Relaxed structures from a DFT study of these cases:
- MoCl5 adsorbed on a full inhibitor layer of methanesulfonic acid (bound by MeSO3H + NH2* → CH3SO3* + NH3; 3.4 per nm²) on amorphous Si3N4 with 4.3 NH2 and 4.3 NH per nm²
- the reaction N-H* + MoCl5 → N-MoCl4* + HCl at a full inhibitor layer of methanesulfonic acid (bound by MeSO3H + NH2* → CH3SO3* + NH3; 3.4 per nm²) on amorphous Si3N4 with 4.3 NH2 and 4.3 NH per nm²
- the reaction [CH3O3S]* + MoCl5 → Cl* + [CH3O3S]MoCl4 at a full inhibitor layer of methanesulfonic acid (bound by MeSO3H + NH2* → CH3SO3* + NH3; 3.4 per nm²) on amorphous Si3N4 with 4.3 NH2 and 4.3 NH per nm²
- MoCl5 adsorbed on a full inhibitor layer of methanesulfonic acid (bound by MeSO3H + NH2* → CH3SO3* + NH3; 3.4 per nm²), less one molecule per cell, on amorphous Si3N4 with 4.3 NH2 and 4.3 NH per nm²
- the reaction N-H* + MoCl5 → N-MoCl4* + HCl at a full inhibitor layer of methanesulfonic acid (bound by MeSO3H + NH2* → CH3SO3* + NH3; 3.4 per nm²), less one molecule per cell, on amorphous Si3N4 with 4.3 NH2 and 4.3 NH per nm²
- the reaction [CH3O3S]* + MoCl5 → Cl* + [CH3O3S]MoCl4 at a full inhibitor layer of methanesulfonic acid (bound by MeSO3H + NH2* → CH3SO3* + NH3; 3.4 per nm²), less one molecule per cell, on amorphous Si3N4 with 4.3 NH2 and 4.3 NH per nm²

They can include metastable forms and reference structures, such as a clean host or a free molecule. Learned potentials proposed many of the starting structures, and made any amorphous part.

A slab (C4Cl5H32MoN42O12S4Si31, net moment 1.1 μB), relaxed in r2SCAN+rVV10 with the first 39 atoms held:
131
Lattice="10.7284 0 0 0.5929 10.8538 0 0 0 27.5" pbc="T T F"
H 2.188 4.547 6
H 5.754 2.33 6.18
H 10.494 4.261 6.169
H 3.997 7.335 6.398
H 6.981 8.052 6.417
H 3.483 2.948 6.589
H 6.258 10.457 6.727
H 5.228 4.859 6.786
Si 1.007 4.577 6.898
H 1.956 8.568 7.009
H 10.335 1.802 7.178
N 3.734 6.919 7.282
Si 5.192 1.868 7.478
N 3.711 2.662 7.536
N 8.811 6.255 7.483
H 2.967 10.382 7.474
N 5.474 0.144 7.553
H 8.732 0.884 7.605
H 11.187 8.916 7.608
N 0.959 6.191 7.706
Si 7.428 7.49 7.714
N 8.138 0.096 7.828
Si 4.791 5.75 7.882
Si 2.231 7.385 7.867
N 10.335 8.554 8.019
N 1.193 3.546 8.275
Si 10.277 6.88 8.401
N 3.258 10.443 8.433
Si 10.619 2.415 8.501
N 6.178 6.616 8.522
Si 6.697 0.455 8.707
N 6.376 2.136 8.839
Si 2.889 3.427 8.774
Si 9.291 9.658 8.783
Si 8.696 4.95 8.914
N 7.897 8.588 8.904
N 9.094 3.269 8.985
N 3.942 4.813 9.137
N 2.371 7.853 9.543
Si 2.263 0.8 9.612
N 0.544 1.147 9.561
Si 3.477 9.261 9.635
Si 7.49 3.035 9.834
N 9.804 5.955 9.79
N 7.27 4.743 9.884
N 3.082 2.27 10
N 4.976 8.643 10.029
Si 6.635 8.919 10.034
Si 6.417 6.199 10.213
N 7.106 10.53 10.338
N 9.646 10.534 10.303
Si 3.935 5.086 10.831
N 3.418 10.562 10.799
Si 10.522 0.278 10.897
Si 1.964 7.077 11.109
N 7.036 7.586 11.08
N 5.006 6.292 11.229
N 2.312 5.347 11.297
N 7.752 2.476 11.463
Si 10.039 5.763 11.462
Si 8.434 10.318 11.497
Si 3.662 2.453 11.624
Si 4.692 7.938 11.641
N 0.959 9.695 11.605
N 4.656 3.796 11.655
N 11.11 7.069 11.744
N 10.538 4.132 11.857
N 3.026 8.004 12.143
N 4.749 1.245 12.16
Si 4.369 10.698 12.247
N 10.477 1.381 12.264
Si 9.414 2.791 12.316
Si 1.458 4.247 12.349
N 8.956 8.848 12.336
Si 10.636 8.583 12.432
Si 6.447 1.705 12.467
N 8.73 6.027 12.526
Si 7.936 7.499 12.491
N 2.214 2.706 12.571
H 4.876 4.116 12.597
N 5.272 9.276 12.608
N 7.399 0.367 12.87
Si 2.122 9.366 12.852
Si 1.279 1.386 13.205
H 8.531 5.287 13.203
N 2.936 10.835 13.295
H 5.507 9.15 13.584
H 7.913 10.723 13.744
O 6.226 2.624 13.88
N 8.946 3.34 13.862
O 1.414 4.957 13.911
O 6.977 7.544 13.88
N 0.837 8.826 13.875
O 3.854 5.181 14.228
H 8.272 2.829 14.41
H 9.707 3.638 14.457
H 0.974 8.1 14.567
S 2.583 5.441 14.852
O 4.063 2.168 14.995
Cl 0.708 1.736 15.144
S 5.477 2.02 15.151
O 2.305 6.791 15.257
O 5.99 0.694 15.385
S 7.491 7.294 15.36
O 8.777 7.918 15.505
O 7.371 5.896 15.651
H 2.606 3.398 16.019
H 5.288 7.773 15.98
H 6.339 9.248 15.994
H 10.479 9.826 15.959
H 5.788 4.142 16.061
C 6.261 8.19 16.241
C 2.379 4.428 16.272
C 6.047 3.133 16.374
H 7.123 3.025 16.486
H 1.358 4.542 16.629
H 3.081 4.816 17.01
C 10.71 9.934 17.021
O 8.839 1.385 17.131
H 0.923 10.463 17.158
H 5.548 2.848 17.3
H 6.474 8.049 17.299
H 10.706 8.957 17.501
S 8.84 0.028 17.741
Cl 9.482 4.186 17.707
O 8.211 10.159 17.764
Cl 1.062 1.935 18.531
Mo 9.564 2.388 19.037
O 9.337 0.398 19.168
Cl 7.356 2.561 19.701
Cl 10.215 3.195 21.027

A slab (C3Cl5H31MoN43O9S3Si31, net moment 1 μB), relaxed in r2SCAN+rVV10 with the first 39 atoms held:
126
Lattice="10.7284 0 0 0.5929 10.8538 0 0 0 27.5" pbc="T T F"
H 2.188 4.547 6
H 5.754 2.33 6.18
H 10.494 4.261 6.169
H 3.997 7.335 6.398
H 6.981 8.052 6.417
H 3.483 2.948 6.589
H 6.258 10.457 6.727
H 5.228 4.859 6.786
Si 1.007 4.577 6.898
H 1.956 8.568 7.009
H 10.335 1.802 7.178
N 3.734 6.919 7.282
Si 5.192 1.868 7.478
N 3.711 2.662 7.536
N 8.811 6.255 7.483
H 2.967 10.382 7.474
N 5.474 0.144 7.553
H 8.732 0.884 7.605
H 11.187 8.916 7.608
N 0.959 6.191 7.706
Si 7.428 7.49 7.714
N 8.138 0.096 7.828
Si 4.791 5.75 7.882
Si 2.231 7.385 7.867
N 10.335 8.554 8.019
N 1.193 3.546 8.275
Si 10.277 6.88 8.401
N 3.258 10.443 8.433
Si 10.619 2.415 8.501
N 6.178 6.616 8.522
Si 6.697 0.455 8.707
N 6.376 2.136 8.839
Si 2.889 3.427 8.774
Si 9.291 9.658 8.783
Si 8.696 4.95 8.914
N 7.897 8.588 8.904
N 9.094 3.269 8.985
N 3.942 4.813 9.137
N 2.371 7.853 9.543
Si 2.263 0.796 9.615
N 0.54 1.132 9.551
Si 3.485 9.26 9.637
Si 7.496 3.03 9.84
N 9.798 5.963 9.786
N 7.274 4.743 9.889
N 3.069 2.267 10.005
N 4.983 8.637 10.032
Si 6.642 8.921 10.039
Si 6.419 6.196 10.21
N 7.104 10.532 10.345
N 9.644 10.506 10.312
Si 3.932 5.091 10.833
N 3.433 10.564 10.809
Si 10.522 0.261 10.884
Si 1.965 7.072 11.104
N 7.053 7.581 11.083
N 5.014 6.29 11.235
N 2.305 5.343 11.298
Si 10.046 5.754 11.445
N 7.792 2.475 11.454
Si 8.425 10.338 11.515
Si 3.674 2.442 11.624
N 4.641 3.791 11.609
Si 4.694 7.936 11.644
N 0.966 9.691 11.617
N 11.108 7.065 11.737
N 10.531 4.112 11.787
N 3.032 8.001 12.129
N 4.753 1.261 12.233
N 10.49 1.363 12.243
Si 9.428 2.774 12.274
Si 1.44 4.221 12.317
Si 4.396 10.702 12.263
Si 10.653 8.577 12.436
N 8.968 8.856 12.379
H 5.051 4.018 12.516
N 8.759 6.031 12.544
Si 7.957 7.5 12.484
Si 6.47 1.781 12.566
N 2.222 2.696 12.594
N 5.283 9.265 12.613
Si 2.145 9.354 12.843
N 7.393 0.385 12.876
Si 1.266 1.368 13.18
H 8.501 5.27 13.172
N 2.936 10.833 13.303
H 5.54 9.161 13.588
N 6.198 2.88 13.832
H 8.104 10.823 13.788
N 9.041 3.277 13.862
O 1.258 4.869 13.886
O 7.045 7.548 13.943
N 0.887 8.77 13.878
H 6.891 3.529 14.169
O 3.578 5.609 14.239
H 9.781 3.759 14.357
H 8.612 2.612 14.492
H 5.502 2.656 14.526
H 1.059 8.016 14.538
O 0.834 1.743 14.752
S 2.334 5.38 14.918
H 9.694 7.097 15.056
O 7.44 5.489 15.226
O 9.402 0.622 15.251
S 7.388 6.91 15.32
H 2.932 3.185 15.471
O 1.699 6.455 15.63
H 8.957 8.642 15.633
C 8.969 7.556 15.728
Cl 6.463 10.614 15.685
Cl 3.87 8.716 15.788
S 10.543 1.244 15.857
C 2.526 4.029 16.025
H 1.469 10.037 15.993
O 6.404 7.419 16.262
H 1.56 3.78 16.462
C 0.746 0.013 16.685
O 10.346 2.377 16.711
H 3.227 4.371 16.786
H 9.175 7.253 16.754
H 1.7 0.431 16.998
Mo 5.507 9.166 17.299
H 0.75 10.563 17.55
Cl 3.988 0.065 18.37
Cl 7.511 9.16 18.394
Cl 4.595 7.663 18.783

A slab (C3Cl5H31MoN43O9S3Si31, net moment 1 μB), relaxed in r2SCAN+rVV10 with the first 39 atoms held:
126
Lattice="10.7284 0 0 0.5929 10.8538 0 0 0 27.5" pbc="T T F"
H 2.188 4.547 6
H 5.754 2.33 6.18
H 10.494 4.261 6.169
H 3.997 7.335 6.398
H 6.981 8.052 6.417
H 3.483 2.948 6.589
H 6.258 10.457 6.727
H 5.228 4.859 6.786
Si 1.007 4.577 6.898
H 1.956 8.568 7.009
H 10.335 1.802 7.178
N 3.734 6.919 7.282
Si 5.192 1.868 7.478
N 3.711 2.662 7.536
N 8.811 6.255 7.483
H 2.967 10.382 7.474
N 5.474 0.144 7.553
H 8.732 0.884 7.605
H 11.187 8.916 7.608
N 0.959 6.191 7.706
Si 7.428 7.49 7.714
N 8.138 0.096 7.828
Si 4.791 5.75 7.882
Si 2.231 7.385 7.867
N 10.335 8.554 8.019
N 1.193 3.546 8.275
Si 10.277 6.88 8.401
N 3.258 10.443 8.433
Si 10.619 2.415 8.501
N 6.178 6.616 8.522
Si 6.697 0.455 8.707
N 6.376 2.136 8.839
Si 2.889 3.427 8.774
Si 9.291 9.658 8.783
Si 8.696 4.95 8.914
N 7.897 8.588 8.904
N 9.094 3.269 8.985
N 3.942 4.813 9.137
N 2.371 7.853 9.543
Si 2.261 0.796 9.614
N 0.539 1.133 9.552
Si 3.479 9.263 9.641
Si 7.497 3.028 9.845
N 9.807 5.952 9.786
N 7.273 4.74 9.889
N 3.072 2.264 10
N 4.978 8.648 10.04
Si 6.639 8.918 10.036
Si 6.417 6.196 10.212
N 7.097 10.531 10.343
N 9.635 10.525 10.313
Si 3.93 5.095 10.826
N 3.42 10.568 10.817
Si 10.52 0.26 10.882
Si 1.957 7.077 11.101
N 7.042 7.584 11.076
N 5.007 6.294 11.226
N 2.299 5.346 11.274
N 7.797 2.463 11.465
Si 10.041 5.755 11.452
Si 8.414 10.346 11.515
Si 3.684 2.443 11.612
N 4.651 3.791 11.593
Si 4.692 7.936 11.648
N 0.951 9.686 11.612
N 11.103 7.067 11.74
N 10.538 4.123 11.844
N 3.022 8.004 12.134
N 4.749 1.259 12.235
N 10.498 1.365 12.244
Si 9.429 2.773 12.299
Si 1.46 4.239 12.322
Si 4.382 10.704 12.275
Si 10.624 8.576 12.435
N 8.942 8.86 12.363
H 5.035 4.034 12.505
N 8.732 6.021 12.511
Si 7.931 7.495 12.492
Si 6.463 1.789 12.575
N 2.234 2.704 12.583
N 5.264 9.265 12.634
Si 2.123 9.352 12.844
N 7.395 0.394 12.905
Si 1.282 1.379 13.153
H 8.54 5.313 13.216
N 2.915 10.836 13.316
H 5.47 9.132 13.618
H 7.862 10.685 13.736
N 6.19 2.882 13.843
N 9.036 3.23 13.892
O 1.417 4.929 13.886
O 6.977 7.484 13.886
N 0.852 8.788 13.874
O 3.803 5.575 13.968
H 6.818 3.614 14.141
H 9.746 3.711 14.426
H 8.5 2.624 14.496
H 5.464 2.679 14.513
H 0.988 8.046 14.554
O 0.718 1.812 14.696
S 2.61 5.459 14.765
O 7.454 5.448 15.188
S 7.453 6.882 15.281
H 3.132 3.266 15.401
O 2.127 6.615 15.46
H 0.658 10.129 15.585
O 8.658 7.551 15.67
Cl 5.115 0.146 15.763
H 5.194 6.974 15.83
C 2.871 4.181 15.931
H 9.505 0.35 16.228
S 0.817 1.425 16.181
C 6.101 7.382 16.271
H 6.078 8.469 16.299
C 10.534 0.011 16.35
O 2.227 1.077 16.388
H 1.981 4.05 16.541
H 3.709 4.509 16.544
Cl 3.28 9.076 16.693
O 0.305 2.502 16.959
H 6.273 6.978 17.268
H 11.286 10.481 17.358
Mo 3.662 0.048 17.658
Cl 4.291 2.17 18.215
Cl 5.812 9.853 18.898
Cl 2.682 10.841 19.344

A slab (C3Cl5H31MoN43O9S3Si31, net moment 1 μB), relaxed in r2SCAN+rVV10 with the first 39 atoms held:
126
Lattice="10.7284 0 0 0.5929 10.8538 0 0 0 27.5" pbc="T T F"
H 2.188 4.547 6
H 5.754 2.33 6.18
H 10.494 4.261 6.169
H 3.997 7.335 6.398
H 6.981 8.052 6.417
H 3.483 2.948 6.589
H 6.258 10.457 6.727
H 5.228 4.859 6.786
Si 1.007 4.577 6.898
H 1.956 8.568 7.009
H 10.335 1.802 7.178
N 3.734 6.919 7.282
Si 5.192 1.868 7.478
N 3.711 2.662 7.536
N 8.811 6.255 7.483
H 2.967 10.382 7.474
N 5.474 0.144 7.553
H 8.732 0.884 7.605
H 11.187 8.916 7.608
N 0.959 6.191 7.706
Si 7.428 7.49 7.714
N 8.138 0.096 7.828
Si 4.791 5.75 7.882
Si 2.231 7.385 7.867
N 10.335 8.554 8.019
N 1.193 3.546 8.275
Si 10.277 6.88 8.401
N 3.258 10.443 8.433
Si 10.619 2.415 8.501
N 6.178 6.616 8.522
Si 6.697 0.455 8.707
N 6.376 2.136 8.839
Si 2.889 3.427 8.774
Si 9.291 9.658 8.783
Si 8.696 4.95 8.914
N 7.897 8.588 8.904
N 9.094 3.269 8.985
N 3.942 4.813 9.137
N 2.371 7.853 9.543
Si 2.259 0.795 9.616
N 0.535 1.132 9.555
Si 3.487 9.261 9.639
Si 7.496 3.03 9.844
N 9.804 5.956 9.783
N 7.275 4.742 9.891
N 3.068 2.265 10.001
N 4.983 8.639 10.041
Si 6.64 8.919 10.039
Si 6.418 6.195 10.208
N 7.101 10.53 10.35
N 9.636 10.506 10.319
Si 3.934 5.092 10.832
N 3.427 10.564 10.809
Si 10.515 0.262 10.888
Si 1.966 7.07 11.099
N 7.064 7.576 11.072
N 5.015 6.292 11.236
N 2.306 5.341 11.292
Si 10.054 5.747 11.441
N 7.791 2.477 11.464
Si 8.415 10.333 11.526
Si 3.675 2.444 11.617
N 4.648 3.79 11.605
N 0.957 9.688 11.615
N 11.108 7.063 11.727
Si 4.688 7.937 11.65
N 10.536 4.11 11.802
N 3.026 7.996 12.133
N 4.748 1.26 12.224
N 10.486 1.365 12.252
Si 9.426 2.776 12.28
Si 1.449 4.225 12.323
Si 4.386 10.702 12.265
Si 10.651 8.569 12.434
N 8.965 8.854 12.395
H 5.031 4.028 12.52
N 8.77 6.025 12.537
Si 7.963 7.49 12.472
Si 6.455 1.779 12.569
N 2.227 2.697 12.587
N 5.268 9.263 12.63
Si 2.134 9.351 12.84
N 7.356 0.367 12.889
Si 1.273 1.373 13.177
H 8.507 5.267 13.161
N 2.922 10.828 13.299
H 5.483 9.16 13.616
H 7.552 0.011 13.813
N 6.198 2.874 13.841
N 9.035 3.283 13.883
O 1.296 4.892 13.888
O 7.009 7.434 13.875
N 0.88 8.759 13.874
H 6.915 3.498 14.174
O 3.668 5.496 14.164
H 9.817 3.706 14.371
H 8.63 2.588 14.499
H 5.502 2.655 14.538
H 1.061 8.001 14.525
O 0.86 1.786 14.748
S 2.429 5.381 14.879
O 9.515 0.513 15.175
H 9.281 8.701 15.19
H 9.394 6.91 15.414
S 7.169 7.662 15.393
H 2.899 3.176 15.526
O 1.89 6.529 15.554
O 6.569 8.991 15.597
C 8.888 7.829 15.714
Cl 4.265 0.724 15.765
S 10.587 1.207 15.83
C 2.548 4.068 16.039
H 1.741 10.126 15.974
O 6.62 6.556 16.093
H 1.572 3.898 16.492
C 0.861 0.048 16.681
O 10.278 2.315 16.683
H 3.275 4.396 16.782
H 8.958 7.966 16.794
Cl 4.012 8.625 16.922
H 1.731 0.561 17.084
Cl 7.11 0.334 17.212
Mo 5.715 10.073 17.36
H 0.838 10.491 17.481
Cl 6.716 8.577 18.812
Cl 4.158 0.365 19.04

A slab (C3Cl5H31MoN43O9S3Si31, net moment 1 μB), relaxed in r2SCAN+rVV10 with the first 39 atoms held:
126
Lattice="10.7284 0 0 0.5929 10.8538 0 0 0 27.5" pbc="T T F"
H 2.188 4.547 6
H 5.754 2.33 6.18
H 10.494 4.261 6.169
H 3.997 7.335 6.398
H 6.981 8.052 6.417
H 3.483 2.948 6.589
H 6.258 10.457 6.727
H 5.228 4.859 6.786
Si 1.007 4.577 6.898
H 1.956 8.568 7.009
H 10.335 1.802 7.178
N 3.734 6.919 7.282
Si 5.192 1.868 7.478
N 3.711 2.662 7.536
N 8.811 6.255 7.483
H 2.967 10.382 7.474
N 5.474 0.144 7.553
H 8.732 0.884 7.605
H 11.187 8.916 7.608
N 0.959 6.191 7.706
Si 7.428 7.49 7.714
N 8.138 0.096 7.828
Si 4.791 5.75 7.882
Si 2.231 7.385 7.867
N 10.335 8.554 8.019
N 1.193 3.546 8.275
Si 10.277 6.88 8.401
N 3.258 10.443 8.433
Si 10.619 2.415 8.501
N 6.178 6.616 8.522
Si 6.697 0.455 8.707
N 6.376 2.136 8.839
Si 2.889 3.427 8.774
Si 9.291 9.658 8.783
Si 8.696 4.95 8.914
N 7.897 8.588 8.904
N 9.094 3.269 8.985
N 3.942 4.813 9.137
N 2.371 7.853 9.543
Si 2.273 0.801 9.613
N 0.553 1.152 9.56
Si 3.488 9.26 9.636
Si 7.495 3.034 9.843
N 9.795 5.963 9.788
N 7.27 4.743 9.879
N 3.082 2.276 10.008
N 4.988 8.645 10.033
Si 6.644 8.919 10.041
Si 6.42 6.198 10.213
N 7.102 10.532 10.339
N 9.641 10.563 10.298
Si 3.925 5.089 10.828
N 3.444 10.569 10.798
Si 10.534 0.269 10.883
Si 1.956 7.069 11.107
N 7.038 7.585 11.098
N 5.002 6.291 11.207
N 2.3 5.336 11.313
Si 10.013 5.763 11.448
N 7.777 2.499 11.477
N 0.976 9.666 11.539
Si 8.429 10.362 11.501
Si 3.661 2.452 11.632
Si 4.699 7.934 11.637
N 4.638 3.808 11.67
N 11.103 7.05 11.763
N 10.506 4.137 11.859
N 3.032 7.992 12.123
N 4.761 1.267 12.191
Si 4.408 10.695 12.245
N 10.514 1.346 12.275
Si 9.449 2.751 12.33
Si 1.428 4.232 12.349
N 8.971 8.877 12.312
Si 10.645 8.595 12.411
Si 6.459 1.755 12.542
N 8.658 6 12.488
Si 7.951 7.536 12.506
N 2.213 2.706 12.594
H 4.851 4.131 12.612
N 5.271 9.251 12.641
Si 2.143 9.366 12.786
N 7.394 0.393 12.881
Si 1.3 1.369 13.22
N 2.95 10.82 13.272
H 8.922 5.692 13.419
H 5.264 9.09 13.65
N 0.874 8.858 13.821
H 7.992 10.715 13.751
H 6.848 3.659 13.852
O 1.497 4.843 13.947
N 6.306 2.804 13.971
N 9.228 2.977 13.998
O 7.227 7.522 14.034
H 8.885 3.825 14.422
Cl 4.635 5.953 14.431
H 8.962 2.165 14.545
H 0.947 8.242 14.613
O 1.031 1.706 14.848
O 10.343 6.194 14.791
H 3.456 6.249 14.94
S 0.906 5.641 15.117
O 8.023 9.58 15.118
Cl 4.578 0.76 15.332
S 7.134 8.467 15.288
O 9.841 0.275 15.371
O 1.915 6.596 15.536
O 5.742 8.716 15.528
H 2.362 9.956 15.616
Mo 5.955 2.499 15.829
S 0.261 0.886 15.967
H 10.629 3.783 16.067
Cl 7.295 4.375 16.261
H 8.717 7.07 16.305
C 0.692 4.458 16.371
H 1.62 3.913 16.518
C 2.028 10.53 16.473
C 7.764 7.502 16.604
Cl 4.201 3.545 16.835
H 2.267 0.197 16.94
H 7.037 6.738 16.861
Cl 7.374 1.217 16.96
O 10.796 1.776 17.073
H 1.511 9.896 17.193
H 0.411 5.006 17.269
H 7.895 8.208 17.423

A slab (C3Cl4H30MoN43O9S3Si31, net moment 1 μB), relaxed in r2SCAN+rVV10 with the first 39 atoms held:
124
Lattice="10.7284 0 0 0.5929 10.8538 0 0 0 27.5" pbc="T T F"
H 2.188 4.547 6
H 5.754 2.33 6.18
H 10.494 4.261 6.169
H 3.997 7.335 6.398
H 6.981 8.052 6.417
H 3.483 2.948 6.589
H 6.258 10.457 6.727
H 5.228 4.859 6.786
Si 1.007 4.577 6.898
H 1.956 8.568 7.009
H 10.335 1.802 7.178
N 3.734 6.919 7.282
Si 5.192 1.868 7.478
N 3.711 2.662 7.536
N 8.811 6.255 7.483
H 2.967 10.382 7.474
N 5.474 0.144 7.553
H 8.732 0.884 7.605
H 11.187 8.916 7.608
N 0.959 6.191 7.706
Si 7.428 7.49 7.714
N 8.138 0.096 7.828
Si 4.791 5.75 7.882
Si 2.231 7.385 7.867
N 10.335 8.554 8.019
N 1.193 3.546 8.275
Si 10.277 6.88 8.401
N 3.258 10.443 8.433
Si 10.619 2.415 8.501
N 6.178 6.616 8.522
Si 6.697 0.455 8.707
N 6.376 2.136 8.839
Si 2.889 3.427 8.774
Si 9.291 9.658 8.783
Si 8.696 4.95 8.914
N 7.897 8.588 8.904
N 9.094 3.269 8.985
N 3.942 4.813 9.137
N 2.371 7.853 9.543
Si 2.269 0.801 9.613
N 0.549 1.145 9.555
Si 3.485 9.261 9.635
Si 7.5 3.034 9.831
N 9.796 5.96 9.788
N 7.268 4.743 9.876
N 3.073 2.278 10.011
N 4.986 8.643 10.032
Si 6.644 8.92 10.039
Si 6.422 6.198 10.218
N 7.103 10.532 10.339
N 9.645 10.544 10.3
Si 3.918 5.093 10.829
N 3.439 10.568 10.797
Si 10.537 0.259 10.882
Si 1.952 7.068 11.111
N 7.033 7.592 11.1
N 5.007 6.284 11.236
N 2.296 5.335 11.313
N 7.79 2.485 11.448
Si 10.008 5.761 11.452
N 0.976 9.66 11.549
Si 8.434 10.356 11.504
Si 3.648 2.451 11.638
Si 4.699 7.938 11.632
N 4.627 3.805 11.659
N 11.097 7.051 11.763
N 10.508 4.139 11.869
N 3.035 7.984 12.131
N 4.756 1.265 12.188
Si 4.401 10.695 12.245
N 10.516 1.339 12.266
Si 9.456 2.745 12.322
N 8.964 8.876 12.339
Si 1.428 4.242 12.378
Si 10.643 8.589 12.424
Si 6.463 1.749 12.491
N 8.643 5.996 12.479
Si 7.94 7.533 12.518
N 2.209 2.703 12.609
H 4.913 4.107 12.584
N 5.265 9.252 12.648
Si 2.143 9.359 12.797
N 7.407 0.408 12.871
Si 1.292 1.361 13.228
N 2.951 10.817 13.275
H 8.9 5.68 13.41
H 6.946 3.675 13.705
H 5.199 9.081 13.654
H 7.916 10.712 13.725
N 0.876 8.849 13.832
N 6.329 2.875 13.856
N 9.213 2.963 13.984
O 1.528 4.866 13.952
O 7.191 7.496 14.033
H 8.932 3.83 14.416
H 8.92 2.164 14.533
H 0.973 8.212 14.607
O 10.329 6.186 14.723
O 0.987 1.668 14.849
S 0.895 5.673 15.117
O 7.597 9.702 15.067
S 6.978 8.428 15.288
O 9.763 0.276 15.401
Cl 4.52 0.923 15.404
O 1.866 6.626 15.571
O 5.575 8.385 15.578
H 2.234 9.875 15.634
Mo 5.834 2.771 15.68
S 0.204 0.867 15.978
H 10.586 3.786 15.988
Cl 7.261 4.632 15.991
Cl 4.074 4.115 16.09
H 8.865 7.366 16.187
C 0.615 4.471 16.348
C 1.952 10.49 16.48
H 1.533 3.937 16.568
C 7.9 7.68 16.583
H 2.224 0.143 16.901
Cl 7.239 1.607 16.997
H 7.349 6.847 17
O 10.774 1.771 17.078
H 10.988 5.012 17.224
H 1.443 9.897 17.238
H 8.025 8.48 17.311

A slab (C3Cl5H31MoN43O9S3Si31, net moment 1 μB), relaxed in r2SCAN+rVV10 with the first 39 atoms held:
126
Lattice="10.7284 0 0 0.5929 10.8538 0 0 0 27.5" pbc="T T F"
H 2.188 4.547 6
H 5.754 2.33 6.18
H 10.494 4.261 6.169
H 3.997 7.335 6.398
H 6.981 8.052 6.417
H 3.483 2.948 6.589
H 6.258 10.457 6.727
H 5.228 4.859 6.786
Si 1.007 4.577 6.898
H 1.956 8.568 7.009
H 10.335 1.802 7.178
N 3.734 6.919 7.282
Si 5.192 1.868 7.478
N 3.711 2.662 7.536
N 8.811 6.255 7.483
H 2.967 10.382 7.474
N 5.474 0.144 7.553
H 8.732 0.884 7.605
H 11.187 8.916 7.608
N 0.959 6.191 7.706
Si 7.428 7.49 7.714
N 8.138 0.096 7.828
Si 4.791 5.75 7.882
Si 2.231 7.385 7.867
N 10.335 8.554 8.019
N 1.193 3.546 8.275
Si 10.277 6.88 8.401
N 3.258 10.443 8.433
Si 10.619 2.415 8.501
N 6.178 6.616 8.522
Si 6.697 0.455 8.707
N 6.376 2.136 8.839
Si 2.889 3.427 8.774
Si 9.291 9.658 8.783
Si 8.696 4.95 8.914
N 7.897 8.588 8.904
N 9.094 3.269 8.985
N 3.942 4.813 9.137
N 2.371 7.853 9.543
N 0.561 1.151 9.545
Si 2.285 0.806 9.614
Si 3.487 9.263 9.639
Si 7.484 3.036 9.838
N 9.803 5.95 9.79
N 7.268 4.742 9.88
N 3.089 2.283 10.017
N 4.987 8.645 10.025
Si 6.642 8.918 10.04
Si 6.411 6.198 10.21
N 7.098 10.535 10.342
N 9.633 10.576 10.291
Si 3.925 5.091 10.83
N 3.453 10.577 10.8
Si 10.537 0.262 10.853
Si 1.964 7.072 11.104
N 7.04 7.574 11.078
N 4.995 6.299 11.209
N 2.296 5.336 11.298
N 7.774 2.497 11.479
Si 10.027 5.767 11.455
N 0.981 9.67 11.509
Si 8.423 10.362 11.499
Si 4.702 7.947 11.636
Si 3.665 2.465 11.65
N 4.647 3.815 11.675
N 11.109 7.058 11.752
N 10.507 4.13 11.897
N 3.031 8.006 12.115
N 4.752 1.273 12.228
N 10.508 1.356 12.233
Si 9.439 2.732 12.2
N 8.962 8.87 12.274
Si 4.396 10.701 12.263
Si 1.448 4.258 12.378
Si 10.638 8.608 12.381
N 8.698 6.014 12.506
Si 7.944 7.525 12.488
Si 6.437 1.746 12.609
N 2.21 2.72 12.598
H 4.927 4.139 12.599
N 5.272 9.268 12.629
Si 2.129 9.371 12.783
N 7.405 0.384 12.901
Si 1.295 1.376 13.196
N 2.927 10.832 13.275
H 8.894 5.649 13.435
H 5.374 9.128 13.637
N 0.84 8.888 13.8
H 8.066 10.732 13.782
N 9.005 2.908 13.941
O 1.531 5.002 13.894
O 7.11 7.499 13.927
N 6.246 2.695 14.068
H 8.055 3.274 14.089
H 9.014 1.988 14.419
Cl 4.257 6.246 14.401
H 9.617 3.551 14.471
H 0.891 8.232 14.57
O 0.851 1.772 14.757
O 10.133 5.098 15.054
S 0.815 5.402 15.214
O 8.427 9.129 15.19
O 9.593 0.485 15.305
S 7.24 8.331 15.27
H 4.599 5.545 15.47
O 5.967 8.964 15.468
O 1.122 6.756 15.554
H 2.031 9.984 15.588
Cl 3.829 1.648 15.749
Mo 5.953 2.624 15.799
S 10.78 1.006 15.923
H 1.68 3.381 16.049
H 8.388 6.527 16.218
C 1.547 4.388 16.423
C 1.703 10.561 16.444
H 6.617 6.399 16.455
C 7.474 7.067 16.455
Cl 6.734 0.705 16.703
Cl 7.888 3.651 16.665
H 2.507 4.833 16.666
H 1.95 0.153 16.97
O 10.666 1.952 16.983
Cl 4.907 4.404 17.022
H 1.092 9.951 17.108
H 0.876 4.394 17.28
H 7.563 7.573 17.417
